Relaxed point defects in Ba7Mo4O19 (C2/m)

Each is one defect in a periodic cell, named by the atoms that it adds and removes. Nearby atoms may have rearranged, and its site needn't be the most stable one. Unless it was free, the lattice is the bulk crystal's, which may come from another functional.

O in place of one Mo atom (Ba21Mo11O58, charge -5, atomic moments summing to 0.9 μB), loosely relaxed in r2SCAN:
90
Lattice="-1.6442 0 10.7361 7.1456 -8.685 0.0036 7.1456 8.685 0.0036" pbc="T T T"
Ba 7.139 -8.683 0.028
Ba 7.136 -2.827 0.047
Ba 7.068 2.797 0.068
Ba 2.657 -2.986 1.001
Ba 2.742 2.963 1
O 4.909 -1.687 1.115
Ba 9.924 0.002 1.09
O 4.915 1.704 1.088
O 9.775 -2.948 1.224
O 9.765 2.957 1.23
O 2.456 -0.02 1.282
O 5.26 -4.444 1.385
O 12.424 -1.53 1.386
O 12.412 1.556 1.38
O 5.222 4.487 1.38
O 5.437 -0.515 1.698
Mo 6.345 -5.739 2.013
Mo 6.328 5.739 2.014
O 7.759 -4.505 2.298
O 7.731 4.478 2.296
O 7.728 -7.205 2.369
O 7.908 -1.678 2.399
O 7.959 1.591 2.4
O 7.745 7.183 2.372
Mo 9.253 -2.819 2.996
Mo 2.002 -0.019 3.029
Mo 9.256 2.805 3.006
Ba 5.575 2.306 3.442
O 3.062 -4.369 3.531
O 3.065 4.369 3.537
Ba 5.573 -2.441 3.561
O 10.343 -1.508 3.606
O 3.033 -1.361 3.649
Ba 12.697 0.004 3.595
O 3.023 1.33 3.649
O 10.367 1.521 3.625
O 5.892 -5.792 3.773
O 5.89 5.816 3.774
O 6.014 -0.034 4.413
O 8.145 -2.99 4.627
O 0.834 -0.012 4.61
O 8.144 2.975 4.612
Ba 8.381 -0.009 4.843
Ba 8.446 -5.748 4.87
Ba 8.44 5.733 4.877
Ba 4.235 -5.734 5.878
Ba 4.231 5.733 5.857
Ba 4.252 -0.003 6.044
O 4.59 -3.006 6.136
O 4.588 3.001 6.127
O 11.799 -0.002 6.17
O 6.744 -5.806 7.022
O 6.745 5.815 7.018
O 9.567 -4.403 7.118
O 2.43 -4.277 7.15
Ba 7.126 -2.883 7.099
O 9.591 -1.355 7.143
O 6.759 0.022 7.111
O 9.591 1.357 7.139
Ba 7.112 2.879 7.095
O 2.384 -1.569 7.157
Ba 0.022 -0.001 7.193
O 2.378 1.566 7.156
Mo 3.478 -2.876 7.743
Mo 10.65 0.002 7.73
Mo 3.473 2.889 7.718
O 4.907 -1.541 8.321
O 4.885 1.546 8.33
O 4.887 -7.216 8.388
O 4.883 -4.466 8.382
O 4.88 4.478 8.365
O 4.884 7.222 8.393
Mo 6.279 -5.764 8.846
Mo 6.274 5.764 8.838
Mo 6.456 0.001 8.92
O 7.397 -4.398 9.323
O 7.396 4.405 9.32
O 0.252 -1.559 9.368
O 7.518 -1.382 9.396
O 7.51 1.384 9.406
O 0.262 1.561 9.365
O 2.979 3.072 9.447
O 2.997 -3.026 9.482
O 10.127 0.006 9.492
Ba 9.931 -2.883 9.76
Ba 9.925 2.896 9.767
Ba 2.786 0.094 9.944
O 5.455 -0.008 10.414
O 5.489 -5.787 10.67
O 5.489 5.785 10.68

Ba in place of one O atom (Ba22Mo12O56, charge +4), loosely relaxed in r2SCAN:
90
Lattice="-1.6442 0 10.7361 7.1456 -8.685 0.0036 7.1456 8.685 0.0036" pbc="T T T"
O 7.131 -5.762 0.133
O 7.13 5.762 0.133
Ba 2.716 -3.259 0.974
Ba 3.02 0.001 0.968
Ba 9.932 0 0.954
Ba 2.715 3.259 0.975
O 9.605 -2.825 1.276
O 5.148 -1.321 1.314
O 5.148 1.322 1.314
O 9.605 2.826 1.275
O 5.149 -4.412 1.425
O 12.412 -1.554 1.411
O 12.412 1.555 1.41
O 5.149 4.413 1.425
Mo 6.416 0 1.841
Mo 6.298 -5.69 1.875
Mo 6.298 5.691 1.876
O 7.696 -1.378 2.297
O 0.855 -1.284 2.317
O 0.855 1.283 2.316
O 7.697 1.378 2.297
O 7.735 -4.43 2.367
O 7.735 4.43 2.367
Mo 9.172 -2.832 3.053
Mo 9.172 2.833 3.052
Mo 1.623 0.001 3.501
O 10.211 -4.193 3.594
Ba 5.425 -2.816 3.572
O 10.189 -1.476 3.613
O 5.865 0.001 3.631
Ba 12.46 0 3.596
O 10.19 1.477 3.613
Ba 5.425 2.817 3.572
O 10.212 4.194 3.593
O 5.998 -5.922 3.692
O 2.944 -1.274 3.74
O 2.944 1.275 3.739
O 5.998 5.922 3.693
O 7.972 -2.837 4.527
O 7.974 2.839 4.527
Ba 8.365 0.001 4.832
Ba 8.389 -5.643 4.89
O 0.575 0.003 4.909
Ba 8.389 5.644 4.891
Ba 4.372 0 5.812
Ba 4.346 -5.84 5.869
Ba 4.345 5.839 5.869
O 4.723 -3.034 6.173
O 4.723 3.034 6.174
O 11.842 0 6.265
O 2.535 -1.575 7.04
O 6.913 0 6.992
O 2.535 1.576 7.039
O 6.868 -5.868 7.118
O 9.607 -4.362 7.104
O 9.614 -1.377 7.133
O 9.615 1.377 7.132
O 9.607 4.361 7.106
O 6.867 5.868 7.118
Ba 7.203 -2.906 7.167
Ba 7.204 2.906 7.167
Ba 0.001 0 7.412
Mo 3.506 -2.973 7.642
Mo 3.505 2.972 7.642
Mo 10.603 0 7.703
O 5.043 -1.397 8.296
O 5.043 1.398 8.296
O 4.929 -4.494 8.432
O 4.928 4.496 8.432
O 4.936 -7.171 8.474
O 4.936 7.172 8.474
Mo 6.449 0 8.739
Mo 6.315 -5.8 8.842
Mo 6.314 5.8 8.842
Ba 3.155 0 9.206
O 7.399 -4.427 9.402
O 3.08 -2.889 9.395
O 7.483 -1.344 9.376
O 7.484 1.344 9.376
O 3.08 2.89 9.395
O 7.398 4.426 9.402
O 10.127 0 9.47
O 0.259 -1.561 9.621
O 0.259 1.561 9.62
Ba 9.903 -2.855 9.686
Ba 9.903 2.856 9.686
Ba 5.481 -2.85 10.695
O 5.495 0 10.702
Ba 12.432 0 10.738
Ba 5.481 2.851 10.695

Mo in place of one O atom (Ba21Mo13O56, charge +2, atomic moments summing to 1.8 μB), loosely relaxed in r2SCAN:
90
Lattice="-1.6442 0 10.7361 7.1456 -8.685 0.0036 7.1456 8.685 0.0036" pbc="T T T"
O 7.109 -5.787 0.065
O 7.102 -0.009 0.058
O 7.108 5.772 0.064
Ba 2.778 -3.009 0.93
Ba 9.986 -0.008 0.928
Ba 2.778 2.994 0.928
O 9.637 -2.884 1.245
O 9.634 2.867 1.245
O 5.154 -4.433 1.405
O 12.419 -1.53 1.376
O 5.066 -1.387 1.383
O 5.066 1.372 1.382
O 12.419 1.516 1.376
O 5.154 4.418 1.404
Mo 6.307 -5.718 1.835
Mo 6.306 5.703 1.836
Mo 6.568 -0.008 1.867
O 7.899 -7.305 2.2
O 7.899 7.289 2.201
O 7.757 -4.476 2.325
O 7.757 4.462 2.325
O 7.766 -1.425 2.367
O 7.761 1.411 2.371
Mo 4.091 -0.007 2.541
Mo 9.197 -2.89 3.013
Mo 1.617 -0.008 2.959
Mo 9.196 2.876 3.014
O 3.126 -4.465 3.592
Ba 5.515 -2.94 3.631
O 10.234 -1.519 3.612
O 3.171 -1.383 3.625
Ba 12.497 -0.007 3.596
O 3.171 1.37 3.624
O 10.233 1.504 3.611
Ba 5.516 2.926 3.632
O 3.126 4.451 3.592
O 6.016 -5.944 3.666
O 6.015 5.928 3.667
O 5.824 -0.012 3.756
O 8.032 -2.931 4.549
O 8.032 2.917 4.55
O 1.063 -0.006 4.733
Ba 8.484 -5.759 4.844
Ba 8.383 -0.008 4.834
Ba 8.483 5.744 4.845
Ba 4.262 -5.812 5.839
Ba 4.262 5.796 5.839
Ba 4.168 -0.008 5.95
O 4.627 -2.93 6.235
O 11.785 -0.009 6.203
O 4.628 2.915 6.235
O 6.785 -5.809 7.004
O 6.767 -0.008 6.989
O 6.785 5.793 7.005
O 9.564 -4.395 7.145
Ba 7.168 -2.905 7.141
O 9.56 -1.374 7.106
O 9.56 1.357 7.104
Ba 7.168 2.888 7.141
O 9.564 4.378 7.147
O 2.4 -1.576 7.192
Ba 0.02 -0.008 7.178
O 2.4 1.561 7.192
Mo 3.434 -2.945 7.733
Mo 10.576 -0.008 7.682
Mo 3.435 2.928 7.732
O 4.873 -7.159 8.39
O 4.881 -4.459 8.418
O 4.88 -1.365 8.425
O 4.88 1.35 8.425
O 4.881 4.445 8.418
O 4.874 7.146 8.39
Mo 6.285 -0.009 8.735
Mo 6.284 -5.798 8.756
Mo 6.285 5.782 8.757
O 7.371 -4.451 9.354
O 0.212 -1.562 9.415
O 7.367 -1.344 9.374
O 10.121 -0.007 9.45
O 7.366 1.328 9.376
O 0.213 1.547 9.413
O 7.372 4.436 9.355
O 3.011 -2.959 9.496
O 3.011 2.944 9.495
Ba 9.858 -2.874 9.712
Ba 2.78 -0.008 9.683
Ba 9.857 2.858 9.712
Ba 12.542 -0.008 10.62
Ba 5.487 -2.904 10.715
Ba 5.487 2.887 10.716

Mo in place of one O atom (Ba21Mo13O56, charge +4), loosely relaxed in r2SCAN:
90
Lattice="-1.6442 0 10.7361 7.1456 -8.685 0.0036 7.1456 8.685 0.0036" pbc="T T T"
O 7.042 -0.012 0.043
O 7.12 -5.788 0.082
O 7.119 5.756 0.094
Ba 2.797 -3.027 0.883
Ba 10.014 -0.019 0.9
Ba 2.74 3.032 0.889
O 9.633 -2.902 1.255
O 9.567 2.81 1.261
O 5.16 -4.432 1.412
O 12.451 -1.518 1.399
O 5.021 -1.308 1.386
O 4.962 1.409 1.357
O 12.434 1.513 1.383
O 5.145 4.427 1.421
Mo 6.307 -5.719 1.829
Mo 6.575 -0.056 1.834
Mo 6.303 5.703 1.823
O 0.809 1.315 2.193
O 7.998 7.234 2.188
O 7.771 -4.486 2.349
O 7.72 -1.435 2.295
O 7.568 1.378 2.418
O 7.754 4.413 2.352
Mo 4.237 0.155 2.616
Mo 9.24 -2.919 3.027
Mo 1.634 -0.073 2.98
Mo 9.216 2.932 3.034
O 3.211 1.481 3.478
O 3.146 -4.433 3.558
Ba 5.519 -2.955 3.641
O 10.193 -1.494 3.562
Ba 12.49 0.006 3.608
O 10.165 1.502 3.571
O 3.155 4.464 3.613
O 6.023 -5.964 3.663
O 3.2 -1.238 3.653
Ba 5.566 3.039 3.686
O 6.045 5.937 3.669
O 5.766 -0.204 3.824
O 8.048 -2.903 4.518
O 8.071 2.918 4.561
O 1.056 0.031 4.707
Ba 8.469 -5.761 4.846
Ba 8.38 -0.013 4.871
Ba 8.497 5.751 4.883
Ba 4.27 -5.818 5.868
Ba 4.283 5.814 5.877
Ba 4.183 -0.019 6.024
O 4.61 -2.945 6.231
O 11.773 -0.014 6.201
O 4.63 2.912 6.231
O 6.786 -5.817 6.991
O 6.78 -0.009 6.992
O 6.804 5.788 7.004
O 9.565 -4.39 7.134
Ba 7.163 -2.904 7.131
O 9.559 -1.374 7.111
O 9.556 1.354 7.113
O 2.392 -1.585 7.195
Ba 0.005 -0.01 7.183
O 2.391 1.565 7.18
Ba 7.167 2.881 7.164
O 9.555 4.371 7.153
Mo 3.428 -2.957 7.737
Mo 10.575 -0.007 7.688
Mo 3.425 2.93 7.723
O 4.876 -7.167 8.387
O 4.873 -4.479 8.414
O 4.88 -1.37 8.413
O 4.877 1.338 8.417
O 4.89 4.451 8.418
O 4.885 7.135 8.394
Mo 6.287 -5.805 8.737
Mo 6.289 -0.014 8.729
Mo 6.294 5.779 8.747
O 7.363 -4.449 9.333
O 0.214 -1.569 9.43
O 7.358 -1.348 9.385
O 7.351 1.315 9.398
O 0.212 1.548 9.413
O 7.37 4.431 9.367
O 3.018 -2.958 9.503
O 10.127 -0.015 9.457
O 3.009 2.943 9.483
Ba 9.858 -2.879 9.682
Ba 2.756 -0.013 9.653
Ba 9.862 2.847 9.698
Ba 12.551 -0.007 10.613
Ba 5.495 -2.932 10.681
Ba 5.469 2.891 10.695

Mo in place of one O atom (Ba21Mo13O56, charge +6), loosely relaxed in r2SCAN:
90
Lattice="-1.6442 0 10.7361 7.1456 -8.685 0.0036 7.1456 8.685 0.0036" pbc="T T T"
O 7.098 0.009 0.047
O 7.119 -5.774 0.098
O 7.153 5.777 0.138
Ba 2.77 -3.073 0.843
Ba 2.678 3.163 0.815
Ba 10.124 0.016 0.854
O 9.582 2.833 1.246
O 9.605 -2.828 1.299
O 4.422 1.285 1.257
O 5.126 -4.442 1.415
O 12.401 -1.574 1.394
O 12.496 1.48 1.411
O 5.189 4.356 1.414
O 5.237 -1.358 1.472
Mo 6.293 -5.7 1.829
Mo 6.789 -0.106 1.799
Mo 6.284 5.684 1.833
O 1.003 1.376 2.203
O 7.739 -4.446 2.342
O 7.489 1.475 2.321
O 7.797 7.395 2.337
O 7.809 4.457 2.374
O 7.785 -1.409 2.491
Mo 4.419 0.087 2.548
O 3.067 -1.27 2.911
Mo 9.222 2.97 3.016
Mo 9.284 -2.964 3.075
Mo 1.554 0.002 3.154
O 10.119 1.484 3.508
O 3.173 -4.435 3.581
Ba 12.405 -0.021 3.618
O 3.159 4.352 3.56
O 6.045 -5.965 3.665
Ba 5.585 -3.034 3.675
O 10.241 -1.577 3.667
Ba 5.55 3.029 3.724
O 6.004 5.865 3.679
O 3.167 1.069 3.751
O 5.751 0.031 3.86
O 8.07 2.909 4.543
O 8.093 -2.983 4.558
O 0.75 0.013 4.709
Ba 8.464 -5.733 4.907
Ba 8.458 0.004 4.93
Ba 8.437 5.689 4.879
Ba 4.266 -5.837 5.861
Ba 4.285 5.807 5.911
Ba 4.249 0.009 6.09
O 4.611 -2.898 6.192
O 11.755 0 6.215
O 4.633 2.929 6.251
O 6.778 -5.816 6.979
O 6.828 -0.009 6.975
O 6.805 5.802 7.003
Ba 7.167 -2.898 7.142
O 2.402 -1.574 7.137
O 9.561 1.362 7.147
O 9.553 4.385 7.123
O 9.554 -4.394 7.155
O 9.561 -1.372 7.154
Ba -0.047 -0.011 7.237
O 2.399 1.56 7.169
Ba 7.18 2.885 7.152
Mo 3.428 -2.95 7.703
Mo 10.578 -0.005 7.713
Mo 3.42 2.935 7.729
O 4.881 -7.152 8.399
O 4.859 -4.462 8.389
O 4.917 -1.351 8.415
O 4.912 1.33 8.421
O 4.875 4.489 8.436
O 4.904 7.167 8.408
Mo 6.275 -5.804 8.714
Mo 6.343 -0.009 8.703
Mo 6.299 5.786 8.741
O 7.343 -4.428 9.308
O 7.368 4.428 9.34
O 0.224 -1.569 9.446
O 7.374 -1.338 9.409
O 7.383 1.323 9.39
O 0.207 1.575 9.417
O 3.018 -2.906 9.469
Ba 2.755 -0.018 9.545
O 10.157 -0.001 9.489
O 3.032 2.919 9.49
Ba 9.873 -2.86 9.671
Ba 9.87 2.863 9.67
Ba 5.489 -2.951 10.637
Ba 12.563 -0.004 10.642
Ba 5.507 2.928 10.652

Mo in place of one O atom (Ba21Mo13O56, charge +8), loosely relaxed in r2SCAN:
90
Lattice="-1.6442 0 10.7361 7.1456 -8.685 0.0036 7.1456 8.685 0.0036" pbc="T T T"
Mo 7.139 -5.756 0.024
O 7.149 0.104 0.012
O 5.722 -6.78 0.447
Ba 2.912 -2.912 0.944
Ba 9.926 0.08 0.895
O 9.758 2.868 1.143
O 9.636 -2.846 1.225
Ba 3.176 2.933 1.199
O 2.367 0.005 1.277
O 7.764 -4.816 1.379
O 5.278 -1.245 1.446
O 5.358 4.375 1.394
O 5.192 -4.527 1.536
O 12.358 -1.573 1.456
O 5.432 1.462 1.517
Mo 6.323 5.799 1.914
Mo 6.436 0.027 1.975
O 7.853 -1.309 2.347
O 7.833 6.941 2.336
O 8.055 1.375 2.437
O 7.798 4.21 2.414
O 6.94 -7.129 2.561
Mo 5.528 -5.985 2.554
Mo 9.09 3.039 2.831
Mo 9.337 -2.744 2.999
O 11.242 1.701 3.045
Mo 2.177 -0.126 3.054
O 3.158 -4.446 3.479
O 10.261 -4.219 3.481
O 3.084 1.34 3.51
O 3.209 -1.44 3.6
Ba 5.498 -2.73 3.684
O 10.323 -1.438 3.668
Ba 5.544 2.878 3.727
O 5.959 5.636 3.717
Ba 12.717 -0.345 3.806
O 5.994 0.087 3.761
O 5.967 -5.224 4.08
O 8.062 -3.018 4.316
O 0.973 -0.066 4.467
O 8.488 2.708 4.644
Ba 8.433 0.08 4.837
Ba 8.488 5.68 4.847
Ba 8.537 -5.746 4.852
Ba 4.101 -5.749 5.891
Ba 4.223 0.074 5.902
Ba 4.163 5.681 5.897
O 4.156 2.698 6.101
O 11.669 -0.062 6.261
O 4.588 -3.011 6.432
O 6.668 -5.228 6.672
Ba -0.077 -0.348 6.934
O 6.663 0.083 6.976
Ba 7.103 2.884 7.013
O 6.687 5.636 7.025
Ba 7.158 -2.739 7.06
O 2.325 -1.433 7.073
O 9.444 -1.441 7.142
O 9.567 1.338 7.238
O 9.492 -4.448 7.26
O 2.386 -4.215 7.259
Mo 3.309 -2.74 7.742
Mo 10.478 -0.129 7.688
O 1.387 1.704 7.714
Mo 3.56 3.043 7.909
O 5.69 -7.138 8.19
Mo 7.098 -5.985 8.204
O 4.607 1.374 8.311
O 4.848 4.213 8.324
O 4.791 -1.299 8.4
O 4.822 6.961 8.395
Mo 6.215 0.028 8.756
Mo 6.325 5.8 8.833
O 7.466 -4.526 9.206
O 7.218 1.461 9.227
O 0.294 -1.573 9.285
O 7.367 -1.247 9.295
O 7.296 4.376 9.34
O 4.893 -4.825 9.389
O 3.019 -2.85 9.516
O 10.276 0 9.467
Ba 9.475 2.929 9.542
O 2.896 2.86 9.597
Ba 9.744 -2.908 9.796
Ba 2.718 0.075 9.843
O 6.905 -6.772 10.313
Ba 5.507 -2.555 10.737
Ba 5.505 2.87 10.738
O 5.5 5.704 10.728
Ba 5.502 8.37 10.737

Mo in place of one O atom (Ba21Mo13O56, charge +3, atomic moments summing to 0.8 μB), loosely relaxed in r2SCAN:
90
Lattice="-1.6442 0 10.7361 7.1456 -8.685 0.0036 7.1456 8.685 0.0036" pbc="T T T"
O 7.041 -0.008 0.05
O 7.107 -5.779 0.076
O 7.106 5.763 0.077
Ba 2.782 -3.002 0.911
Ba 9.99 -0.008 0.906
Ba 2.78 2.987 0.908
O 9.62 -2.889 1.256
O 9.614 2.868 1.256
O 5.149 -4.429 1.419
O 12.425 -1.534 1.388
O 5.076 -1.389 1.373
O 5.067 1.372 1.365
O 12.426 1.518 1.387
O 5.15 4.413 1.42
Mo 6.301 -5.712 1.837
Mo 6.301 5.697 1.837
Mo 6.564 -0.008 1.859
O 7.918 -7.303 2.202
O 7.918 7.286 2.201
O 7.76 -4.467 2.343
O 7.729 -1.4 2.341
O 7.761 4.452 2.344
O 7.708 1.395 2.35
Mo 4.127 -0.004 2.537
Mo 9.231 -2.92 3.028
Mo 1.612 -0.009 2.962
Mo 9.228 2.908 3.029
O 3.143 -4.454 3.589
Ba 5.528 -2.931 3.642
O 10.21 -1.517 3.581
O 3.177 -1.366 3.614
Ba 12.505 -0.007 3.603
O 3.18 1.352 3.62
O 10.203 1.5 3.578
Ba 5.528 2.918 3.643
O 3.141 4.439 3.591
O 6.014 -5.946 3.671
O 6.016 5.93 3.672
O 5.832 -0.018 3.773
O 8.055 -2.911 4.535
O 8.056 2.898 4.539
O 1.062 -0.007 4.732
Ba 8.48 -5.775 4.855
Ba 8.382 -0.009 4.859
Ba 8.481 5.76 4.857
Ba 4.281 -5.814 5.87
Ba 4.282 5.798 5.87
Ba 4.166 -0.009 5.95
O 4.628 -2.937 6.233
O 11.776 -0.009 6.198
O 4.631 2.923 6.233
O 6.793 -5.811 7.007
O 6.771 -0.009 6.988
O 6.795 5.795 7.009
O 9.563 -4.393 7.137
Ba 7.169 -2.906 7.147
O 9.559 -1.374 7.109
O 9.559 1.356 7.108
Ba 7.17 2.889 7.148
O 9.562 4.376 7.141
O 2.398 -1.578 7.188
Ba 0.013 -0.008 7.187
O 2.398 1.562 7.187
Mo 3.431 -2.946 7.728
Mo 10.576 -0.009 7.686
Mo 3.431 2.93 7.725
O 4.874 -7.161 8.39
O 4.881 -4.467 8.416
O 4.877 -1.364 8.416
O 4.878 1.349 8.414
O 4.882 4.454 8.416
O 4.876 7.148 8.39
Mo 6.275 -0.009 8.725
Mo 6.287 -5.798 8.756
Mo 6.288 5.782 8.757
O 7.371 -4.451 9.356
O 0.208 -1.562 9.426
O 7.352 -1.34 9.387
O 7.35 1.323 9.388
O 0.208 1.547 9.423
O 7.371 4.435 9.357
O 3.011 -2.962 9.491
O 10.12 -0.008 9.454
O 3.011 2.949 9.488
Ba 9.859 -2.877 9.699
Ba 2.772 -0.007 9.66
Ba 9.859 2.861 9.701
Ba 12.54 -0.008 10.618
Ba 5.481 -2.907 10.703
Ba 5.479 2.89 10.702

Mo in place of one O atom (Ba21Mo13O56, charge +5, atomic moments summing to 0.8 μB), loosely relaxed in r2SCAN:
90
Lattice="-1.6442 0 10.7361 7.1456 -8.685 0.0036 7.1456 8.685 0.0036" pbc="T T T"
O 7.085 -0.014 0.048
O 7.129 -5.777 0.091
O 7.133 5.754 0.123
Ba 2.718 3.092 0.839
Ba 2.778 -3.03 0.886
Ba 10.095 0.003 0.868
O 9.609 -2.861 1.269
O 4.832 1.396 1.311
O 9.559 2.798 1.25
O 5.153 -4.43 1.421
O 12.422 -1.543 1.394
O 5.049 -1.232 1.406
O 12.491 1.499 1.395
O 5.158 4.4 1.424
Mo 6.317 -5.7 1.83
Mo 6.641 -0.11 1.778
Mo 6.287 5.701 1.826
O 1.022 1.305 2.159
O 7.928 7.252 2.208
O 7.772 -4.471 2.347
O 7.718 -1.408 2.332
O 7.469 1.371 2.378
O 7.778 4.398 2.375
Mo 4.175 0.25 2.594
Mo 9.271 -2.949 3.049
Mo 1.644 -0.131 3.05
Mo 9.217 2.957 3.023
O 3.143 -1.302 3.548
O 10.131 1.482 3.523
O 3.167 -4.444 3.566
O 10.201 -1.515 3.583
Ba 12.472 0.002 3.613
O 3.172 4.425 3.606
O 6.05 -5.983 3.657
Ba 5.494 -2.943 3.652
O 3.275 1.418 3.734
Ba 5.574 3.051 3.723
O 6.031 5.909 3.673
O 5.671 -0.183 3.787
O 8.052 -2.905 4.499
O 8.081 2.881 4.557
O 0.925 0.029 4.699
Ba 8.457 -5.775 4.855
Ba 8.396 -0.002 4.882
Ba 8.469 5.708 4.903
Ba 4.266 -5.827 5.86
Ba 4.29 5.821 5.898
Ba 4.188 -0.018 6.022
O 4.608 -2.939 6.225
O 11.764 -0.008 6.206
O 4.649 2.932 6.266
O 6.78 -5.816 6.978
O 6.792 -0.007 6.96
O 6.804 5.789 7.012
O 9.561 -4.385 7.131
Ba 7.168 -2.909 7.12
O 9.559 -1.37 7.127
O 9.557 1.358 7.126
O 2.391 -1.585 7.179
Ba -0.019 -0.015 7.194
O 2.393 1.567 7.17
Ba 7.181 2.891 7.17
O 9.556 4.371 7.156
Mo 3.427 -2.953 7.73
Mo 10.575 -0.003 7.696
Mo 3.418 2.937 7.717
O 4.88 -7.16 8.39
O 4.868 -4.478 8.41
O 4.895 -1.367 8.414
O 4.888 1.318 8.427
O 4.883 4.474 8.44
O 4.895 7.149 8.405
Mo 6.284 -5.808 8.718
Mo 6.311 -0.013 8.688
Mo 6.296 5.783 8.752
O 7.359 -4.442 9.313
O 0.218 -1.567 9.445
O 7.36 -1.343 9.383
O 7.359 1.311 9.387
O 0.214 1.558 9.406
O 7.371 4.435 9.373
O 3.022 -2.935 9.5
O 10.144 -0.006 9.469
O 3.017 2.938 9.479
Ba 2.74 -0.01 9.601
Ba 9.862 -2.87 9.67
Ba 9.871 2.859 9.694
Ba 5.502 -2.962 10.64
Ba 12.57 0.003 10.634
Ba 5.474 2.914 10.678

Mo in place of one O atom (Ba21Mo13O56, charge +7, atomic moments summing to 0.9 μB), loosely relaxed in r2SCAN:
90
Lattice="-1.6442 0 10.7361 7.1456 -8.685 0.0036 7.1456 8.685 0.0036" pbc="T T T"
O 7.129 -5.775 0.097
O 7.129 -0.01 0.051
O 7.155 5.773 0.153
Ba 2.767 -3.095 0.82
Ba 10.169 0.03 0.831
Ba 2.711 3.134 0.804
O 9.623 -2.853 1.29
O 4.591 1.29 1.341
O 9.567 2.82 1.25
O 5.133 -4.43 1.402
O 12.375 -1.588 1.386
O 12.503 1.485 1.408
O 5.184 4.342 1.413
O 5.248 -1.298 1.547
Mo 6.295 -5.693 1.819
Mo 6.822 -0.109 1.768
Mo 6.26 5.682 1.828
O 0.991 1.388 2.193
O 7.748 -4.434 2.335
O 7.44 1.452 2.336
O 7.707 7.408 2.342
O 7.896 -1.313 2.422
O 7.811 4.445 2.386
Mo 4.359 0.104 2.63
O 2.994 -1.229 2.842
Mo 9.231 2.997 3.022
Mo 9.31 -2.996 3.063
Mo 1.471 -0.007 3.135
O 10.114 1.495 3.502
O 3.184 -4.412 3.579
Ba 12.368 -0.013 3.618
O 3.165 4.321 3.572
O 6.045 -5.947 3.657
Ba 5.582 -3.069 3.687
O 10.26 -1.607 3.661
O 3.14 1.076 3.742
Ba 5.572 3.062 3.742
O 5.996 5.849 3.677
O 5.73 -0.004 3.84
O 8.082 -2.942 4.513
O 8.084 2.903 4.547
O 0.72 0.029 4.708
Ba 8.449 -5.73 4.919
Ba 8.499 -0.003 4.94
Ba 8.432 5.686 4.9
Ba 4.262 -5.834 5.873
Ba 4.285 5.805 5.919
Ba 4.244 0.013 6.125
O 4.609 -2.887 6.194
O 11.745 -0.001 6.211
O 4.63 2.91 6.262
O 6.777 -5.816 6.982
O 6.833 -0.007 6.954
O 6.8 5.795 7.004
Ba 7.169 -2.907 7.135
O 2.403 -1.569 7.143
O 9.554 4.39 7.135
O 9.549 -4.397 7.156
O 9.556 -1.374 7.156
Ba -0.058 -0.014 7.241
O 9.559 1.361 7.153
O 2.396 1.557 7.175
Ba 7.186 2.889 7.156
Mo 3.43 -2.946 7.708
Mo 10.576 -0.007 7.713
Mo 3.415 2.936 7.733
O 4.884 -7.153 8.397
O 4.865 -4.46 8.393
O 4.923 -1.346 8.418
O 4.916 1.313 8.432
O 4.868 4.482 8.441
O 4.9 7.161 8.405
Mo 6.281 -5.808 8.717
Mo 6.357 -0.013 8.68
Mo 6.293 5.785 8.738
O 7.353 -4.437 9.31
O 7.362 4.426 9.34
O 0.218 -1.575 9.448
O 7.377 -1.341 9.401
O 7.382 1.318 9.39
O 0.211 1.567 9.421
O 3.028 -2.889 9.478
Ba 2.73 -0.015 9.542
O 10.161 -0.001 9.488
O 3.031 2.897 9.497
Ba 9.859 -2.865 9.663
Ba 9.876 2.867 9.658
Ba 5.509 -2.977 10.619
Ba 12.554 -0.006 10.623
Ba 5.505 2.94 10.647
